Relaxed point defects in Pt3Sn2Sb4 (Pm)

Each is one defect in a periodic cell, named by the atoms that it adds and removes. Nearby atoms may have rearranged, and its site needn't be the most stable one. Unless it was free, the lattice is the bulk crystal's, which may come from another functional.

One interstitial H atom (HPt12Sb16Sn8), relaxed in r2SCAN with the lattice free:
37
Lattice="0 -8.0335 0 -8.4451 8.0335 -0.1391 -15.1882 20.0837 -12.8739" pbc="T T T"
Pt -19.442 18.087 -12.923
Pt -19.441 22.104 -12.927
Sb -16.861 14.071 -12.274
Sb -16.863 18.087 -12.297
Sb -19.759 16.077 -11.165
Sb -19.759 20.098 -11.165
Sn -14.102 12.069 -10.428
Sn -14.102 16.073 -10.428
Sb -16.934 14.071 -9.385
Sb -16.928 18.087 -9.421
Pt -18.598 16.085 -8.767
Pt -18.598 20.09 -8.767
Pt -14.381 10.054 -8.631
Pt -14.384 14.071 -8.614
Sb -11.813 10.054 -7.952
Sb -11.8 14.071 -7.947
Sb -14.695 12.054 -6.863
Sb -14.695 16.087 -6.863
Sn -9.047 3.882 -6.222
Sn -9.047 8.192 -6.222
H -8.65 6.037 -5.94
Sb -11.893 6.037 -5.055
Sb -11.904 10.054 -5.04
Pt -9.284 6.037 -4.427
Pt -5.124 0.01 -4.301
Pt -5.124 4.03 -4.301
Pt -9.34 10.054 -4.341
Sb -6.773 2.02 -3.632
Sb -6.745 6.037 -3.595
Sn -9.606 4.055 -2.573
Sn -9.606 8.019 -2.573
Sn -3.972 0.017 -1.869
Sn -3.972 4.024 -1.869
Sb -6.812 2.02 -0.761
Sb -6.808 6.037 -0.734
Pt -0.013 -4.004 -0.002
Pt -0.013 0.012 -0.002

One interstitial P atom (PPt24Sb32Sn16), relaxed in r2SCAN with the lattice free:
73
Lattice="6.7804 0 12.734 1.6749 8.0592 -12.5751 -1.6749 8.0592 12.575" pbc="T T T"
Sn 2.817 8.078 -10.111
Sb 2.194 8.07 -6.623
Pt 3.338 8.074 -4.222
Sb 1.692 6.034 -3.576
Sb 1.684 10.065 -3.549
Sn 4.37 8.216 -1.783
Sb 1.679 6.034 -0.688
Sb 1.675 2.007 -0.624
Sb 1.675 10.061 -0.624
Sb 1.668 14.093 -0.599
Pt 0.036 4.034 -0.022
Pt 0.036 8.034 -0.022
Pt 0.041 12.053 0.03
Pt 4.254 6.034 0.052
Pt 4.251 10.104 0.099
Sb 3.959 4.025 1.811
Sb 3.959 8.043 1.811
Sb 3.927 12.091 1.853
Sn 1.153 4.045 2.414
Sn 1.153 8.023 2.414
Sn 1.142 12.049 2.464
Sb 6.751 10.079 3.649
Sb 6.758 6.034 3.652
Pt 0.856 2.049 4.231
Pt 5.096 4.023 4.228
Pt 0.859 6.034 4.232
Pt 5.096 8.045 4.228
Pt 0.856 10.018 4.231
Pt 0.856 14.093 4.229
Pt 5.082 12.083 4.26
Sb 3.432 2.02 4.885
Sb 3.434 6.034 4.898
Sb 3.432 10.048 4.885
Sb 3.426 14.093 4.885
Sb 0.5 4.041 6.007
Sb 0.5 8.027 6.007
Sb 0.519 12.057 5.953
Sn 6.182 4.042 6.667
Sn 6.182 8.026 6.667
Sn 6.152 12.078 6.715
Sb 3.333 2.043 7.762
Sb 3.342 6.034 7.793
Sb 3.333 10.024 7.762
Sb 3.301 14.093 7.779
Pt 1.66 4.035 8.411
Pt 1.66 8.033 8.411
Pt 1.663 12.053 8.353
Pt 5.89 2.055 8.459
Pt 5.907 6.034 8.468
Pt 5.89 10.012 8.459
Pt 5.881 14.093 8.528
Sb 0.009 10.062 9.026
Sb 0.002 6.034 9.093
Sn 5.639 4.059 10.292
Sn 5.639 8.009 10.292
Sn 5.77 11.892 10.332
P 4.23 14.093 10.58
Sn 2.824 4.053 10.842
Sn 2.824 8.015 10.841
Sn 2.695 11.911 10.792
Pt -1.634 8.074 12.605
Pt 2.557 6.034 12.675
Pt 2.576 10.023 12.674
Sb 5.16 2.037 13.347
Sb 5.148 6.034 13.322
Sb 5.16 10.031 13.347
Sb 5.201 14.093 13.313
Sb 2.253 8.036 14.428
Sb 5.077 6.034 16.217
Sb 5.076 10.048 16.224
Pt 3.407 8.044 16.835
Sn 4.477 8.049 19.29
Sn 4.095 8.235 22.907

One interstitial O atom (OPt24Sb32Sn16), relaxed in r2SCAN with the lattice free:
73
Lattice="6.7385 0.0016 12.7619 1.7451 7.96 -12.645 -1.7535 7.9719 12.6512" pbc="T T T"
Sn 2.862 7.942 -10.186
Sb 2.255 7.928 -6.582
Pt 3.427 7.915 -4.171
Sb 1.704 5.969 -3.513
Sb 1.763 9.89 -3.529
Sn 4.53 7.913 -1.706
Sb 1.639 1.948 -0.617
Sb 1.617 5.988 -0.606
Sb 1.693 9.929 -0.622
Sb 1.686 13.945 -0.619
Pt 0.004 3.966 0.028
Pt 0.039 11.939 0.029
Pt 4.243 9.941 0.099
Pt 4.124 6.004 0.198
Sb 3.89 3.974 1.904
Sb 3.894 8.005 1.918
Sb 3.922 11.937 1.864
Sn 1.094 3.972 2.475
Sn 1.095 7.975 2.475
Sn 1.129 11.945 2.47
Sb 6.757 5.969 3.615
Sb 6.758 9.947 3.635
Pt 0.83 1.968 4.288
Pt 5.073 3.98 4.286
Pt 0.834 5.973 4.284
Pt 5.077 7.964 4.292
Pt 0.827 9.966 4.289
Pt 5.078 11.944 4.262
Pt 0.83 13.926 4.284
Sb 3.405 1.982 4.966
Sb 3.407 5.969 4.972
Sb 3.407 9.963 4.988
Sb 3.408 13.934 4.976
Sb 0.514 3.976 6.053
Sb 0.516 7.966 6.056
Sb 0.482 11.951 6.061
Sn 6.176 3.987 6.711
Sn 6.188 7.939 6.711
Sn 6.194 11.925 6.69
Sb 3.341 1.972 7.86
Sb 3.333 5.971 7.86
Sb 3.353 9.979 7.884
Sb 3.38 13.91 7.855
Pt 6.012 13.99 8.404
Pt 5.897 2 8.524
Pt 1.656 3.963 8.473
Pt 5.892 5.96 8.532
Pt 1.667 7.982 8.471
Pt 5.932 9.927 8.506
Pt 1.619 11.946 8.468
Sb 0.026 5.987 9.122
Sb -0.048 9.941 9.132
Sn 5.612 7.969 10.343
Sn 5.959 11.922 10.268
Sn 5.608 3.959 10.36
O 4.222 12.806 10.55
Sn 2.781 3.972 10.912
Sn 2.78 7.979 10.922
Sn 2.475 11.982 10.979
Pt 2.493 5.972 12.743
Pt 6.729 7.981 12.793
Pt 2.463 9.965 12.754
Pt 6.725 15.896 12.782
Sb 5.077 1.965 13.388
Sb 5.075 5.972 13.397
Sb 5.059 9.98 13.37
Sb 5.029 13.912 13.381
Sb 2.166 7.966 14.509
Sb 5.011 5.977 16.28
Sb 5.005 9.974 16.263
Pt 3.325 7.972 16.907
Sn 4.455 8.048 19.314
Sn 3.867 7.953 22.961

One interstitial He atom (HePt24Sb32Sn16), relaxed in r2SCAN with the lattice free:
73
Lattice="6.7431 0 12.7724 1.7142 7.9795 -12.6396 -1.7142 7.9795 12.6396" pbc="T T T"
Sn 2.805 8.091 -10.147
Sb 2.239 7.998 -6.6
Pt 3.387 7.985 -4.187
Sb 1.72 5.99 -3.53
Sb 1.719 9.98 -3.527
Sn 4.531 7.977 -1.755
Sb 1.703 2.005 -0.642
Sb 1.699 5.99 -0.644
Sb 1.703 9.975 -0.642
Pt 0.048 3.996 0.006
Pt 0.048 7.984 0.006
Pt 0.061 11.978 0.003
Pt 4.255 5.99 0.084
Pt 4.256 9.961 0.083
He 2.002 13.969 1.69
Sb 3.934 11.951 1.843
Sb 3.939 4.003 1.861
Sb 3.939 7.976 1.861
Sn 1.14 4.011 2.448
Sn 1.14 7.969 2.448
Sn 1.091 11.868 2.493
Sb 6.762 5.99 3.626
Sb 6.753 9.987 3.637
Pt 0.847 2.05 4.297
Pt 5.088 3.996 4.269
Pt 0.852 5.99 4.274
Pt 5.088 7.983 4.269
Pt 0.847 9.93 4.297
Pt 5.076 11.973 4.261
Pt 0.829 13.969 4.289
Sb 3.404 13.969 4.929
Sb 3.422 2.007 4.956
Sb 3.426 5.99 4.957
Sb 3.422 9.972 4.956
Sb 0.525 11.961 6.039
Sb 0.51 4.015 6.058
Sb 0.51 7.965 6.058
Sn 6.182 3.996 6.711
Sn 6.182 7.984 6.711
Sn 6.164 11.973 6.707
Sb 3.357 2.001 7.846
Sb 3.357 9.979 7.846
Sb 3.346 13.969 7.822
Sb 3.359 5.99 7.851
Pt 5.912 2 8.525
Pt 1.676 3.993 8.454
Pt 5.915 5.99 8.524
Pt 1.676 7.987 8.454
Pt 5.912 9.979 8.525
Pt 1.673 11.974 8.453
Pt 5.894 13.969 8.513
Sb -0.005 5.99 9.052
Sb 0.004 9.979 9.112
Sn 5.645 3.996 10.344
Sn 5.645 7.984 10.344
Sn 5.644 11.979 10.343
Sn 2.815 3.983 10.891
Sn 2.815 7.997 10.891
Sn 2.816 11.982 10.885
Sb -0.014 5.99 11.879
Pt -1.653 7.981 12.643
Pt 2.546 5.99 12.693
Pt 2.542 9.998 12.722
Sb 5.125 1.996 13.382
Sb 5.115 5.99 13.379
Sb 5.125 9.983 13.382
Sb 5.133 13.969 13.38
Sb 2.219 8.008 14.483
Sb 5.036 5.99 16.269
Sb 5.039 9.972 16.277
Pt 3.362 7.986 16.901
Sn 4.45 7.986 19.347
Sn 3.93 7.98 22.982

One interstitial N atom (NPt24Sb32Sn16), relaxed in r2SCAN with the lattice free:
73
Lattice="6.6793 0.0555 12.8135 1.8181 7.9212 -12.7085 -1.7649 7.9764 12.7521" pbc="T T T"
Sn 2.902 7.9 -10.195
Sb 2.279 7.935 -6.656
Pt 3.425 7.936 -4.23
Sb 1.745 5.944 -3.578
Sb 1.761 9.935 -3.583
Sn 4.555 7.938 -1.775
Sb 1.752 5.942 -0.696
Sb 1.763 9.969 -0.692
Sb 1.713 13.884 -0.69
Sb 1.743 1.957 -0.632
Pt 0.131 7.962 -0.123
Pt 0.075 3.955 -0.012
Pt 4.303 9.941 0.049
Pt 0.083 11.915 0.025
Pt 4.284 5.954 0.056
Sb 3.924 3.949 1.828
Sb 3.934 7.957 1.831
Sb 3.982 11.945 1.835
Sn 1.112 4.018 2.447
Sn 1.12 7.967 2.402
Sn 1.186 11.916 2.472
Sb 6.747 5.986 3.613
Sb 6.745 9.973 3.608
Pt 0.81 2.016 4.267
Pt 5.047 4.012 4.261
Pt 0.821 6.01 4.269
Pt 5.069 7.979 4.252
Pt 0.83 9.933 4.289
Pt 5.069 11.959 4.284
Pt 0.85 13.888 4.335
Sb 3.394 6 4.949
Sb 3.336 2.085 4.995
Sb 3.405 9.959 4.958
Sb 3.394 13.923 5.06
Sb 0.46 4.001 6.048
Sb 0.492 7.979 6.08
Sb 0.49 11.905 6.108
Sn 6.136 3.996 6.709
Sn 6.158 7.98 6.7
Sn 6.155 11.947 6.734
Sb 3.311 5.983 7.842
Sb 3.293 2.009 7.869
Sb 3.319 9.951 7.858
Sb 3.321 13.899 7.937
Pt 1.61 3.998 8.452
Pt 5.867 5.989 8.522
Pt 1.626 7.966 8.485
Pt 5.882 9.982 8.526
Pt 1.636 11.915 8.533
Pt 5.856 2.027 8.567
Pt 5.881 13.908 8.596
Sb -0.059 5.976 9.15
Sb -0.032 9.941 9.223
Sn 5.615 3.999 10.346
Sn 5.587 8 10.308
Sn 5.608 11.93 10.412
Sn 2.766 3.924 10.856
Sn 2.754 7.985 10.915
Sn 2.775 11.913 10.99
Pt 2.438 5.916 12.631
Pt -1.69 7.951 12.768
Pt 2.549 9.899 12.828
Sb 5.064 6.029 13.034
Sb 5.07 2.032 13.426
Sb 5.131 9.956 13.478
Sb 5.092 13.946 13.479
Sb 2.636 7.781 14.582
N 4.578 6.923 14.801
Sb 4.937 9.979 16.397
Sb 4.898 6.108 16.628
Pt 3.194 8.061 17.247
Sn 4.409 8.005 19.578
Sn 3.799 7.995 23.132

One interstitial F atom (FPt24Sb32Sn16), relaxed in r2SCAN with the lattice free:
73
Lattice="6.7279 0.0013 12.7504 1.7692 7.9675 -12.6479 -1.7696 7.9704 12.6495" pbc="T T T"
Sn 2.884 7.939 -10.181
Sb 2.271 7.937 -6.592
Pt 3.442 7.925 -4.183
Sb 1.706 5.993 -3.517
Sb 1.792 9.9 -3.538
Sn 4.54 7.93 -1.716
Sb 1.617 1.935 -0.607
Sb 1.606 6.014 -0.603
Sb 1.7 9.938 -0.623
Sb 1.701 13.961 -0.628
Pt 0.002 3.973 0.026
Pt 0.041 11.955 0.018
Pt 4.251 9.951 0.088
Pt 4.141 6 0.169
Sb 3.886 3.98 1.912
Sb 3.902 8.001 1.9
Sb 3.932 11.95 1.851
Sn 1.089 3.977 2.477
Sn 1.101 7.994 2.476
Sn 1.138 11.958 2.456
Sb 6.76 5.97 3.626
Sb 6.77 9.952 3.621
Pt 5.092 11.953 4.244
Pt 0.832 1.968 4.283
Pt 5.074 3.985 4.29
Pt 0.834 5.987 4.283
Pt 5.082 7.972 4.278
Pt 0.835 9.989 4.286
Pt 0.837 13.924 4.286
Sb 3.408 1.983 4.962
Sb 3.408 5.982 4.964
Sb 3.418 9.975 4.978
Sb 3.422 13.94 4.965
Sb 0.52 3.978 6.041
Sb 0.514 7.991 6.047
Sb 0.475 11.957 6.072
Sn 6.17 3.981 6.721
Sn 6.193 7.952 6.695
Sn 6.214 11.949 6.664
Sb 3.376 13.919 7.85
Sb 3.335 1.973 7.855
Sb 3.333 5.981 7.853
Sb 3.359 9.996 7.876
Pt 5.998 13.978 8.437
Pt 5.888 1.981 8.523
Pt 1.654 3.973 8.464
Pt 5.886 5.979 8.527
Pt 1.673 8.001 8.46
Pt 5.942 9.943 8.488
Pt 1.612 11.955 8.478
Sb 0.034 6.015 9.108
Sb -0.062 9.936 9.127
Sn 6.11 11.942 10.212
Sn 5.601 3.972 10.34
Sn 5.601 7.987 10.332
F 4.19 12.545 10.622
Sn 2.777 3.977 10.904
Sn 2.776 7.982 10.917
Sn 2.272 11.947 11.027
Pt 2.484 5.977 12.731
Pt 6.713 8.004 12.785
Pt 2.431 9.951 12.767
Pt 6.713 15.895 12.781
Sb 5.063 1.971 13.379
Sb 5.065 5.983 13.381
Sb 5.041 10 13.364
Sb 5.024 13.918 13.391
Sb 2.146 7.956 14.517
Sb 5.001 5.983 16.268
Sb 4.993 9.979 16.261
Pt 3.317 7.975 16.902
Sn 4.436 8.011 19.313
Sn 3.835 7.934 22.965

One interstitial C atom (CPt24Sb32Sn16), relaxed in r2SCAN with the lattice free:
73
Lattice="6.6968 0 12.7422 1.7951 7.9469 -12.6584 -1.795 7.947 12.6584" pbc="T T T"
Sn 2.939 7.943 -10.225
Sb 2.237 7.945 -6.617
Pt 3.381 7.956 -4.213
Sb 1.705 5.961 -3.516
Sb 1.721 9.944 -3.547
Sn 4.501 7.82 -1.789
Sb 1.689 1.978 -0.651
Sb 1.69 9.945 -0.651
Sb 1.695 13.908 -0.681
Sb 1.639 5.961 -0.621
Pt 0.009 3.956 0.004
Pt 0.009 7.967 0.004
Pt 4.265 9.896 0.048
Pt 0.02 11.941 0.008
Pt 0.02 15.876 0.008
Pt 4.186 5.961 0.136
Sb 3.931 11.918 1.802
Sb 3.897 3.965 1.875
Sb 3.897 7.958 1.875
Sn 1.103 3.958 2.447
Sn 1.103 7.965 2.447
Sn 1.144 11.927 2.433
Sb 6.749 5.961 3.611
Sb 6.76 9.917 3.595
Pt 5.091 11.912 4.207
Pt 0.826 1.964 4.258
Pt 5.066 3.972 4.263
Pt 0.829 5.961 4.255
Pt 5.066 7.951 4.263
Pt 0.826 9.958 4.258
Pt 0.834 13.908 4.271
Sb 3.436 13.908 4.844
Sb 3.403 1.973 4.929
Sb 3.398 5.961 4.94
Sb 3.403 9.95 4.929
Sb 0.501 3.96 6.017
Sb 0.501 7.963 6.017
Sb 0.442 11.925 6.041
Sn 6.202 11.92 6.639
Sn 6.148 3.97 6.701
Sn 6.148 7.953 6.701
Sb 3.298 1.967 7.81
Sb 3.309 5.961 7.823
Sb 3.298 9.956 7.81
Sb 3.237 13.908 7.869
Pt 1.63 3.961 8.434
Pt 1.63 7.962 8.433
Pt 1.586 11.914 8.445
Pt 5.85 1.961 8.487
Pt 5.858 5.961 8.509
Pt 5.85 9.962 8.487
Pt 5.927 13.908 8.453
Sb -0.005 5.962 9.082
Sb -0.074 9.926 9.111
C 4.306 13.908 9.846
Sn 5.569 3.971 10.311
Sn 5.569 7.952 10.311
Sn 5.619 11.896 10.333
Sn 2.744 3.95 10.882
Sn 2.744 7.973 10.882
Sn 2.706 12.05 10.87
Pt 2.458 5.962 12.69
Pt 2.469 9.974 12.707
Sb 5.04 5.962 13.342
Sb 5.043 1.969 13.378
Sb 5.043 9.954 13.378
Sb 5.018 13.908 13.395
Sb 2.136 7.952 14.46
Sb 4.974 5.962 16.225
Sb 4.964 9.953 16.253
Pt 3.296 7.958 16.866
Sn 4.407 7.95 19.298
Sn 3.823 7.974 22.992

One interstitial Cl atom (ClPt24Sb32Sn16), relaxed in r2SCAN with the lattice free:
73
Lattice="6.7269 -0.0588 12.81 1.6914 8.0844 -12.7057 -1.7383 8.0157 12.6549" pbc="T T T"
Sn 2.76 8.021 -10.243
Sb 2.146 8.051 -6.721
Pt 3.326 8.162 -4.377
Sb 1.63 10.101 -3.616
Sb 1.742 6.096 -3.545
Sn 4.67 9.025 -2.257
Cl 5.112 6.578 -1.761
Sb 1.612 10.034 -0.686
Sb 1.586 14.042 -0.697
Sb 1.598 1.964 -0.63
Sb 1.643 5.98 -0.616
Pt -0.012 8.015 -0.018
Pt 4.181 10.113 0.047
Pt 4.195 5.749 0.269
Sb 3.903 8.004 1.748
Sb 3.856 12.061 1.805
Sb 3.815 3.871 1.938
Sn 1.016 4.002 2.449
Sn 1.112 8.01 2.424
Sn 1.069 12.027 2.417
Sb 6.655 10.007 3.594
Sb 6.689 5.968 3.719
Pt 0.785 1.973 4.238
Pt 5.007 7.995 4.222
Pt 0.797 10.02 4.236
Pt 5.013 12.025 4.218
Pt 0.784 14.03 4.237
Pt 5.036 3.951 4.295
Pt 0.795 6.013 4.255
Sb 3.365 1.939 4.824
Sb 3.37 5.988 4.924
Sb 3.364 10.006 4.886
Sb 3.355 14.023 4.902
Sb 0.468 3.993 6.005
Sb 0.458 8.021 6.016
Sb 0.471 12.026 6.01
Sn 6.146 3.994 6.746
Sn 6.09 8.002 6.676
Sn 6.086 11.999 6.673
Sb 3.295 2.093 7.631
Sb 3.314 6.031 7.823
Sb 3.265 10.015 7.782
Sb 3.257 14.069 7.759
Pt 1.628 4.021 8.424
Pt 1.604 8.015 8.437
Pt 1.594 12.039 8.433
Pt 5.849 14.006 8.447
Pt 5.792 1.974 8.534
Pt 5.889 6.023 8.525
Pt 5.814 9.982 8.486
Sb -0.026 5.991 9.097
Sb -0.075 10.028 9.104
Sn 5.598 4.036 10.333
Sn 5.587 7.997 10.347
Sn 5.575 11.983 10.297
Sn 2.77 4.127 10.886
Sn 2.745 7.993 10.875
Sn 2.734 11.753 10.856
Pt 2.453 6.014 12.741
Pt 6.695 3.939 12.789
Pt 2.428 9.921 12.769
Pt 6.687 11.965 12.772
Pt 6.629 15.974 12.782
Sb 5.063 1.93 13.43
Sb 5.052 5.963 13.4
Sb 5.041 9.949 13.399
Sb 5.069 13.916 13.555
Sb 2.124 7.939 14.531
Sb 4.973 5.958 16.296
Sb 4.975 9.969 16.295
Pt 3.307 7.957 16.916
Sn 4.379 7.961 19.373
Sn 4.129 7.912 22.962
